Relaxed structures: amorphous Ga17Ge10Te43Se30

A learned potential made each cell by melting and quenching, and DFT then relaxed it at 0 K.

A cell of the glass, with its volume free (Ga16Ge10Se29Te42), relaxed in r2SCAN+rVV10:
97
Lattice="14.6768 0 0 0 14.6768 0 0 0 14.6768" pbc="T T T"
Se 1.789 3.1 0.136
Ga 2.619 5.327 0.052
Se 7.383 7.611 0.052
Se 8.098 13.955 0.068
Se 8.36 3.497 0.232
Te 0.449 6.952 0.213
Ga 5.052 7.35 0.224
Se 12.617 3.27 0.277
Ga 1.783 9.306 0.686
Te 2.003 13.253 0.714
Se 4.245 0.634 1.132
Se 11.535 14.526 1.151
Ga 6.289 14.133 1.548
Se 3.871 6.188 1.887
Se 10.43 6.312 1.911
Se 5.814 11.738 1.853
Te 12.691 10.085 2.135
Ga 12.447 1.797 2.245
Ge 8.227 7.247 2.253
Ge 1.337 3.407 2.42
Ga 9.277 4.265 2.432
Ga 3.405 11.917 2.475
Te 14.625 5.698 2.665
Te 2.107 9.775 3.215
Te 0.031 1.423 3.432
Te 7.033 5.204 3.442
Ga 4.364 0.9 3.502
Te 5.419 8.894 3.689
Se 7.997 9.106 3.722
Te 14 11.93 3.758
Te 6.983 0.588 3.897
Te 3.612 3.39 3.862
Te 10.629 2.608 4.044
Te 11.421 13.013 4.146
Te 11.407 8.769 4.204
Te 3.603 13.285 4.794
Se 12.014 4.356 5.28
Te 6.273 12.904 5.605
Te 10.499 10.981 5.717
Ga 7.545 5.888 6.025
Te 1.305 7.077 5.986
Ga 5.042 8.42 6.246
Te 1.889 3.699 6.288
Se 8.4 3.59 6.588
Se 5.384 6.153 6.844
Se 9.4 7.158 6.766
Te 1.683 0.985 6.965
Ga 10.414 5.015 7.052
Te 2.711 9.119 7.196
Te 13.464 11.542 7.226
Te 6.5 10.39 7.431
Te 5.276 2.611 7.556
Te 11.079 0.012 7.778
Se 12.699 7.776 7.761
Ge 14.671 6.591 8.223
Te 14.411 3.909 8.285
Te 1.148 12.55 8.442
Te 8.503 0.474 8.774
Ge 3.526 1.172 8.828
Ge 7.544 2.998 8.799
Se 11.225 4.367 9.167
Se 3.312 5.294 9.265
Se 11.973 11.293 9.347
Se 4.426 13.723 9.346
Te 13.014 0.516 9.614
Ga 12.283 8.9 9.81
Te 5.041 10.312 9.812
Ge 1.598 3.921 10.163
Te 6.164 7.759 10.306
Ge 0.495 7.06 10.643
Ga 10.002 5.72 10.656
Te 9.82 8.438 10.686
Te 7.549 4.792 10.786
Se 2.393 1.815 10.854
Te 0.917 11.753 11.025
Te 8.079 12.858 10.988
Ge 3.948 6.687 11.074
Se 2.309 8.335 11.449
Ge 5.72 13.958 11.4
Te 13.083 13.073 11.463
Se 13.548 8.343 11.726
Se 0.438 4.986 11.897
Te 6.055 1.772 12.012
Te 10.339 1.565 12.15
Se 11.358 5.581 12.641
Te 7.458 10.633 12.681
Se 14.224 0.353 12.931
Se 4.181 12.986 12.909
Se 4.463 5.54 13.123
Te 10.56 8.459 13.433
Ga 8.086 1.314 13.612
Ga 10.432 3.761 13.743
Ge 12.228 1.078 13.941
Se 3.937 9.366 14.075
Te 9.809 11.05 14.128
Ga 5.378 11.402 14.193
Te 0.233 11.207 14.403

A cell of the glass, with its volume free (Ga18Ge10Se31Te44), relaxed in r2SCAN+rVV10:
103
Lattice="14.8842 0 0 0 14.8842 0 0 0 14.8842" pbc="T T T"
Se 9.861 0.881 0.04
Te 14.208 6.2 0.281
Te 7.29 8.042 0.694
Te 2.748 8.745 0.724
Se 7.041 3.368 0.894
Ga 0.24 9.517 0.858
Te 13.081 2.622 0.974
Te 10.881 5.418 1.217
Te 9.546 11.835 1.167
Ga 13.789 13.35 1.298
Ga 4.981 14.858 1.427
Se 0.586 0.157 1.64
Ga 8.176 1.359 1.77
Te 4.016 12.466 1.859
Ga 11.384 0.92 1.986
Te 4.624 6.013 1.974
Se 13.613 8.017 1.962
Te 0.752 4.517 2.155
Se 0.238 11.489 2.267
Te 3.528 1.832 2.5
Te 8.57 6.378 2.523
Ga 5.37 3.652 2.746
Se 12.016 13.678 2.856
Se 6.888 14.668 2.946
Te 2.29 6.528 3.324
Se 9.787 2.065 3.518
Te 6.806 10.699 3.49
Ga 0.984 14.447 3.898
Ga 14.294 10.781 4.441
Te 4.507 9.479 4.525
Te 3.115 13.06 4.495
Se 12.126 9.867 4.583
Te 12.413 5.914 4.747
Ge 5.424 1.17 4.822
Se 6.455 3.427 4.833
Se 9.657 13.186 4.869
Te 1.602 3.759 5.202
Se 0.151 1.606 5.261
Te 8.588 9.709 5.308
Te 5.517 7.07 5.362
Ge 9.457 0.556 5.503
Te 13.99 13.291 5.508
Te 9.962 5.127 5.63
Se 1.192 9.7 5.588
Ge 12.564 8.131 6.177
Se 11.45 1.229 6.63
Ge 8.687 11.957 6.658
Te 7.371 0.699 7.159
Ge 14.744 8.617 7.23
Te 1.347 13.159 7.241
Te 6.366 12.977 7.294
Ge 1.084 0.903 7.419
Te 3.181 2.447 7.443
Ge 10.92 3.459 7.378
Se 0.998 6.612 7.783
Te 6.62 7.913 7.771
Te 10.848 7.91 8.097
Se 12.968 4.301 8.173
Te 3.67 10.469 8.378
Te 10.621 11.828 8.388
Se 9.137 3.318 8.956
Se 14.358 10.125 9.007
Te 14.155 0.652 9.425
Te 4.396 7.902 9.379
Se 5.183 4.88 9.769
Ga 12.563 8.782 9.866
Te 10.528 14.503 9.863
Ga 12.952 2.95 10.124
Te 3.728 1.109 10.225
Ga 0.814 6.424 10.151
Te 3.931 12.294 10.368
Se 1.327 4 10.484
Se 7.269 10.099 10.519
Ga 9.398 11.104 10.618
Se 8.793 6.27 10.655
Te 10.453 2.333 10.921
Ga 1.347 0.377 11.119
Ga 3.685 3.609 11.119
Se 13.462 6.868 11.125
Te 1.344 12.607 11.428
Ga 6.859 5.08 11.47
Se 2.175 7.443 11.819
Ga 7.823 8.158 11.755
Te 11.435 10.127 11.865
Te 8.992 13.389 12.01
Se 7.346 2.822 12.144
Se 13.21 3.847 12.341
Ga 0.077 7.944 12.77
Ge 0.761 3.909 12.933
Te 5.835 7.036 13.135
Se 0.809 1.34 13.269
Ge 13.094 1.412 13.352
Te 10.02 5.715 13.449
Te 3.578 10.378 13.549
Se 3.82 3.776 13.552
Se 14.309 10.023 13.58
Ge 5.789 2.467 13.846
Te 9.612 8.567 13.756
Se 12.949 13.336 13.936
Se 5.632 0.138 14.009
Te 7.691 11.12 14.132
Te 2.294 12.723 14.288
Ga 10.544 13.423 14.265

A cell of the glass, with its volume free (Ga16Ge10Se29Te42), relaxed in r2SCAN+rVV10:
97
Lattice="14.641 0 0 0 14.641 0 0 0 14.641" pbc="T T T"
Se 4.856 4.44 0.019
Te 8.29 2.745 0.33
Te 1.671 7.089 0.288
Se 4.197 10.555 0.328
Ga 3.899 2.206 0.362
Ga 11.898 1.933 0.583
Ge 14.451 13.954 0.763
Se 1.629 2.756 0.975
Ga 8.309 9.227 1.035
Te 13.029 11.745 1.019
Se 2.108 13.605 1.207
Ga 2.805 5.014 1.325
Te 10.83 8.511 1.55
Ga 6.363 3.603 1.819
Te 10.352 3.629 1.945
Te 7.658 12.992 1.859
Se 13.35 0.859 2.151
Ge 5.682 6.979 2.175
Te 0.405 10.302 2.2
Se 5.07 1.54 2.379
Ge 4.637 10.369 2.624
Se 7.261 5.338 3.242
Se 9.814 12.633 3.199
Te 6.911 9.226 3.336
Te 13.679 6.727 3.396
Se 3.252 4.95 3.665
Te 14.053 3.975 3.826
Se 3.028 8.971 3.8
Se 4.223 12.357 3.876
Ga 3.518 2.615 4.065
Te 1.429 1.07 4.429
Te 11.086 2.167 4.449
Se 0.245 11.597 4.447
Ge 2.499 11.053 4.92
Te 8.457 1.453 5.04
Ge 9.003 13.592 5.208
Se 10.295 5.719 5.538
Te 0.613 7.509 5.478
Se 9.417 9.45 5.689
Te 6.25 5.216 5.998
Se 7.055 12.59 6.066
Te 4.888 2.072 6.274
Ga 13.948 4.002 6.427
Te 3.026 14.606 6.41
Se 10.965 13.224 6.546
Ga 11.096 7.562 6.956
Te 5.493 9.14 7.146
Ge 8.634 5.241 7.16
Ge 10.461 11.011 7.163
Te 12.065 2.327 7.259
Se 12.442 9.726 7.269
Se 2.672 10.872 7.29
Te 13.651 6.452 7.467
Se 1.398 3.527 7.577
Ga 7.986 9.045 7.668
Te 0.689 12.247 8.121
Se 8.641 3.229 8.425
Ga 7.599 12.867 8.37
Te 2.889 6.24 8.538
Te 5.161 4.54 8.754
Te 13.807 0.884 8.95
Te 9.334 7.127 8.929
Se 8.932 10.848 9.053
Ga 13.74 10.496 9.326
Te 4.173 8.464 9.513
Te 5.197 13.431 9.474
Se 8.918 14.483 9.487
Ge 0.274 3.153 9.617
Se 13.192 4.745 10.206
Te 12.185 12.4 10.181
Ga 8.246 4.007 10.677
Te 6.507 6.021 10.694
Te 14.495 8.486 10.793
Ga 7.09 0.28 10.881
Te 11.696 1.016 11.281
Te 2.004 3.404 11.56
Te 6.495 9.972 11.638
Ge 4.941 11.99 11.691
Ge 11.866 3.535 11.774
Se 6.929 2.397 11.883
Te 2.349 11.69 11.905
Te 10.085 9.141 12.035
Se 10.009 4.912 12.12
Te 10.708 11.793 12.482
Te 3.982 0.92 12.644
Te 3.347 7.198 12.718
Se 14.601 0.105 13.067
Te 14.294 9.988 13.143
Te 6.089 13.741 13.349
Ga 0.506 2.497 13.479
Ga 2.2 13.761 13.472
Te 10.458 0.348 13.744
Te 12.088 8.134 13.709
Ga 5.208 8.765 13.679
Se 13.09 3.721 13.916
Se 7.056 7.432 14.605
Se 8.222 11.408 14.612

A cell of the glass, with its volume free (Ga18Ge10Se31Te44), relaxed in r2SCAN+rVV10:
103
Lattice="14.9042 0 0 0 14.9042 0 0 0 14.9042" pbc="T T T"
Se 9.278 13.075 0.193
Se 2.968 8.991 0.306
Te 8.228 4.942 0.39
Te 13.412 8.85 0.759
Ga 3.447 13.907 0.83
Ga 4.654 7.391 0.923
Te 6.785 1.385 0.97
Ga 7.186 13.626 1.128
Te 0.403 10.92 1.172
Te 4.141 1.398 1.76
Te 14.86 6.698 1.802
Se 6.418 10.326 1.907
Te 12.081 2.675 2.115
Te 13.652 12.914 2.29
Se 10.482 10.425 2.442
Se 2.812 12.43 2.586
Se 11.383 0.178 2.824
Te 6.087 7.128 3.081
Ge 8.293 10.797 3.305
Ga 4.646 11.153 3.412
Se 10.836 6.791 3.533
Te 1.485 3.169 3.717
Te 7.848 13.382 3.745
Te 5.121 4.655 3.881
Te 0.908 9.479 4.055
Te 13.556 3.527 4.239
Ge 10.622 9.011 4.34
Te 7.702 3.512 4.533
Te 2.105 5.679 4.756
Te 3.488 9.166 4.799
Ge 12.054 14.866 5.105
Te 3.658 1.794 5.207
Se 8.452 9.491 5.28
Te 0.284 12.189 5.295
Te 5.728 12.632 5.326
Se 14.39 14.814 5.499
Te 11.693 5.702 5.692
Te 10.828 12.754 5.84
Se 12.489 9.164 5.912
Te 10.534 1.826 6.136
Te 6.729 1.521 6.155
Ga 12.96 11.524 6.533
Ga 2.814 5.291 7.317
Se 5.03 6.178 7.462
Te 9.692 6.461 7.456
Te 14.825 2.583 7.612
Te 2.998 2.659 7.789
Ga 11.112 8.595 7.949
Te 3.113 13.542 7.938
Se 1.41 9.619 8.055
Te 11.867 2.897 8.283
Se 0.868 6.245 8.342
Te 8.169 13.513 8.329
Se 9.706 10.45 8.38
Te 5.237 10.105 8.489
Te 6.776 2.751 8.665
Se 13.345 12.006 8.855
Ge 2.873 11.166 9.043
Se 12.992 8.076 9.396
Ge 14.388 10.017 9.452
Ga 6.944 0.392 9.72
Ga 5.463 6.587 9.722
Ge 6.461 12.065 9.663
Te 11.33 0.316 9.889
Se 7.646 7.647 9.891
Ge 0.393 2.838 10.17
Te 4.592 13.982 10.28
Ga 1.71 6.194 10.542
Ga 10.043 10.591 10.696
Se 2.393 3.889 10.811
Se 3.644 7.632 11.056
Se 0.503 0.635 11.151
Se 13.289 3.678 11.212
Se 2.249 11.828 11.286
Se 9.817 4.435 11.376
Se 6.037 4.828 11.522
Ge 8.147 6.095 11.598
Te 11.164 12.855 11.647
Ga 12.999 1.177 11.656
Te 11.279 8.599 11.878
Te 0.383 10.204 11.889
Te 7.555 11.017 11.851
Se 7.748 0.395 12.064
Te 4.137 1.831 12.466
Te 0.151 6.754 12.596
Ga 8.825 13.179 12.745
Ga 4.695 6.375 12.86
Ga 1.744 1.179 13.305
Ga 14.268 4.328 13.42
Ga 5.825 0.325 13.59
Ge 10.189 4.07 13.748
Ge 8.205 7.074 13.845
Se 6.059 8.138 13.878
Se 12.754 1.035 14.014
Te 10.269 1.482 14.211
Te 9.849 8.992 14.269
Se 1.557 13.947 14.31
Se 5.382 12.98 14.507
Se 0.821 2.943 14.634
Te 13.086 12.069 14.569
Se 3.597 5.367 14.776
Ga 1.701 7.002 14.765
Te 12.242 5.241 14.87

A cell of the glass, with its volume free (Ga16Ge10Se29Te42), relaxed in r2SCAN+rVV10:
97
Lattice="14.4977 0 0 0 14.4977 0 0 0 14.4977" pbc="T T T"
Ga 9.902 12.332 0.125
Se 9.548 2.665 0.236
Te 0.772 8.018 0.249
Se 12.011 11.354 0.153
Ge 6.376 11.803 0.471
Te 7.786 6.507 0.677
Te 6.823 14.397 0.966
Te 0.849 11.926 1.456
Te 13.16 1.168 1.723
Te 2.594 9.391 1.861
Te 2.812 13.808 1.882
Te 8.867 9.125 1.963
Se 1.454 3.643 2.246
Te 9.36 13.677 2.259
Ge 5.593 3.975 2.459
Se 12.385 9.046 2.47
Te 11.621 4.719 2.577
Te 6.282 10.463 2.714
Ga 9.186 5.535 2.868
Te 12.39 13.315 2.873
Te 4.644 6.343 3.087
Se 4.658 1.923 3.393
Se 7.782 3.581 3.5
Ga 12.55 6.933 3.513
Ga 2.273 5.426 3.625
Te 3.84 12.045 3.839
Ge 2.417 2.454 4.059
Se 0.487 6.917 4.224
Ga 1.51 9.117 4.338
Te 8.857 7.677 4.395
Ga 12.544 9.923 4.695
Se 1.388 0.538 4.905
Se 0.182 10.898 5.121
Se 9.887 1.066 5.192
Se 10.594 11.47 5.209
Ga 11.523 13.857 5.29
Te 5.647 13.981 5.415
Te 3.81 8.769 5.568
Se 2.341 4.151 5.744
Ga 7.551 3.96 5.979
Te 11.694 7.657 5.991
Se 13.146 3.42 6.145
Se 6.07 5.736 6.438
Te 6.899 11.752 6.399
Ga 10.847 2.712 6.582
Ga 0.069 1.472 6.674
Se 9.659 4.757 6.694
Se 13.274 13.866 6.935
Te 7.09 1.56 7.142
Ga 4.304 4.486 7.31
Te 14.162 6.784 7.488
Ge 10.401 11.181 7.625
Ge 3.222 8.044 7.982
Se 8.78 9.513 7.997
Se 12.56 10.505 8.235
Te 3.281 12.943 8.265
Te 4.708 2.204 8.431
Ge 5.411 11.485 8.514
Se 9.702 13.24 8.503
Ga 13.184 3.42 8.672
Te 0.891 8.926 8.723
Se 3.021 5.838 8.83
Ga 11.832 14.304 8.864
Se 11.09 2.115 9.001
Te 0.935 2.173 9.02
Te 5.005 9.117 9.546
Te 12.514 5.804 9.619
Ge 10.156 8.543 9.846
Ga 12.524 11.351 10.479
Se 2.549 12.097 10.571
Te 6.73 12.433 10.598
Se 13.119 13.637 10.748
Te 7.458 4.379 10.965
Te 7.282 1.544 11.17
Te 7.901 7.725 11.271
Se 10.285 10.655 11.278
Te 0.863 5.229 11.445
Te 10.143 4.439 11.67
Se 13.913 9.906 11.804
Ge 4.488 12.775 11.854
Te 13.025 2.142 12.288
Te 4.264 0.836 12.418
Te 2.431 8.474 12.561
Te 3.167 4.348 12.679
Se 10.199 14.097 12.878
Ge 9.489 6.63 13.012
Ga 11.795 9.733 12.95
Te 0.659 12.615 13.216
Te 4.391 6.768 13.426
Ge 8.365 1.044 13.51
Te 13.66 4.533 13.5
Te 1.676 0.664 13.596
Se 8.18 10.869 13.782
Se 4.373 11.345 13.778
Se 11.456 7.548 13.874
Ga 11.471 1.274 14.24
Te 6.232 3.953 14.431

A cell of the glass, with its volume free (Ga18Ge10Se31Te44), relaxed in r2SCAN+rVV10:
103
Lattice="14.9087 0 0 0 14.9087 0 0 0 14.9087" pbc="T T T"
Ge 6.718 3.376 0.088
Se 4.774 4.71 0.091
Se 13.754 14.537 0.116
Ge 14.817 1.804 0.223
Te 1.301 11.513 0.186
Te 1.069 8.644 0.297
Te 7.401 9.874 0.381
Se 11.373 4.917 0.791
Te 9.119 14.424 0.804
Se 0.177 5.983 0.973
Ga 12.823 6.734 1.409
Ga 9.155 5.578 1.576
Se 7.786 3.622 2.224
Te 10.128 1.635 2.263
Te 3.952 10.782 2.315
Te 4.735 13.498 2.267
Se 14.592 2.744 2.378
Ge 13.824 13.945 2.415
Te 12.959 11.453 2.591
Te 3.871 2.604 2.858
Se 1.323 14.072 2.892
Ge 10.482 9.136 2.951
Te 7.211 13.22 3.325
Ga 1.548 1.668 3.415
Se 8.927 7.121 3.478
Se 12.583 7.764 3.63
Te 12.237 0.533 3.924
Te 5.961 9.815 3.993
Se 10.892 3.894 4.187
Te 1.965 7.669 4.192
Ga 10.901 6.213 4.544
Te 1.342 10.317 4.531
Te 10.728 13.09 4.7
Se 5.113 1.514 4.8
Te 5.726 5.848 5.005
Ge 13.748 11.131 5.134
Ga 4.381 8.099 5.167
Se 14.368 4.633 5.44
Ga 1.375 13.979 5.356
Te 9.872 10.14 5.515
Se 1.245 1.431 5.864
Te 6.996 12.976 6.104
Se 14.177 13.243 6.144
Ga 12.212 3.953 6.18
Se 3.399 12.979 6.209
Ga 3.566 2.066 6.483
Te 2.988 4.69 6.521
Te 9.11 14.673 6.471
Se 11.435 6.191 6.943
Te 12.239 9.932 6.897
Ga 2.42 10.846 6.958
Se 11.733 1.861 7.256
Se 8.017 3.746 7.329
Ga 6.47 5.687 7.45
Se 4.182 9.199 7.416
Ge 0.559 5.006 7.514
Se 0.605 7.351 8.05
Se 8.102 7.417 8.093
Ga 9.53 5.432 8.201
Se 4.591 1.193 8.428
Ga 3.407 14.062 8.486
Ga 2.849 7.651 8.777
Te 0.703 11.236 8.885
Te 4.384 5.408 9.113
Te 0.871 14.559 9.199
Ge 10.762 2.318 9.369
Te 11.988 13.521 9.403
Te 8.158 1.813 9.472
Te 14.259 3.873 9.561
Te 9.502 12.355 9.629
Se 4.56 12.493 9.824
Te 1.551 2.356 10.09
Te 10.873 4.727 10.33
Ga 7.808 7.947 10.459
Se 6.379 9.837 10.508
Ga 2.677 11.247 10.612
Se 12.046 0.799 10.759
Te 2.614 8.644 11.25
Se 9.988 8.552 11.371
Te 6.115 6.087 11.478
Te 8.336 14.805 11.728
Te 4.984 2.083 11.93
Te 13.759 10.64 11.884
Ge 9.731 10.892 11.882
Te 1.532 0.036 12.039
Ge 5.146 8.493 12.027
Se 13.638 6.607 12.216
Se 2.061 5.012 12.438
Te 2.838 12.497 13.007
Te 8.499 4.08 13.25
Te 11.728 11.805 13.266
Te 10.431 0.414 13.391
Te 7.81 11.859 13.429
Se 13.635 3.005 13.524
Ga 3.367 3.394 13.543
Ge 11.115 6.491 13.479
Ga 13.979 8.608 13.511
Ga 14.883 5.091 13.603
Te 6.127 0.929 14.146
Te 8.181 6.66 14.301
Te 4.798 9.279 14.533
Se 2.217 1.38 14.568
Se 11.905 8.489 14.885
